Relaxed crystal structures

Mn3O2F2 (C2/m), relaxed in r2SCAN:
{"group": "C2/m", "cell": {"a": 9.874, "b": 5.785, "c": 3.144, "beta": 91.39}, "sites": [["Mn", "2a", 0, 0, 0], ["Mn", "4i", 0.3663, 0, 0.5668], ["O", "4h", 0, 0.2455, 0.5], ["F", "4i", 0.2324, 0, 0.0484]]}

SrMn3O4 (I-42m), relaxed in r2SCAN:
{"group": "I-42m", "cell": {"a": 5.415, "c": 7.339}, "sites": [["Sr", "2b", 0, 0, 0.5], ["Mn", "2a", 0, 0, 0], ["Mn", "4d", 0, 0.5, 0.25], ["O", "8i", 0.2172, 0.2172, 0.1612]]}

MnSe (P-43m), relaxed in r2SCAN:
{"group": "P-43m", "cell": {"a": 5.93}, "sites": [["Mn", "1a", 0, 0, 0], ["Mn", "3d", 0.5, 0, 0], ["Se", "4e", 0.2429, 0.2429, 0.2429]]}

MnSe (P-43m), relaxed in r2SCAN:
{"group": "P-43m", "cell": {"a": 6.083}, "sites": [["Mn", "1a", 0, 0, 0], ["Mn", "3d", 0.5, 0, 0], ["Se", "4e", 0.2432, 0.2432, 0.2432]]}

MnSe (Cc), relaxed in r2SCAN:
{"group": "Cc", "cell": {"a": 7.064, "b": 12.695, "c": 7.172, "beta": 107.68}, "sites": [["Mn", "4a", 0, 0.9264, 0], ["Mn", "4a", 0.7305, 0.7575, 0.7503], ["Mn", "4a", 0.73, 0.9055, 0.256], ["Se", "4a", 0.1056, 0.9092, 0.3658], ["Se", "4a", 0.6248, 0.9243, 0.8867], ["Se", "4a", 0.1093, 0.7605, 0.8795]]}

MnSe (P63mc), relaxed in r2SCAN:
{"group": "P6_3mc", "cell": {"a": 4.132, "c": 6.768}, "sites": [["Mn", "2b", "1/3", "2/3", 0], ["Se", "2b", "1/3", "2/3", 0.3745]]}

Mn4OSe3 (R3m), relaxed in r2SCAN:
{"group": "R3m", "cell": {"a": 7.751, "c": 10.529}, "sites": [["Mn", "3a", 0, 0, 0], ["Mn", "9b", 0.8476, 0.1524, 0.1836], ["O", "3a", 0, 0, 0.1891], ["Se", "9b", 0.8245, 0.1755, 0.9376]]}
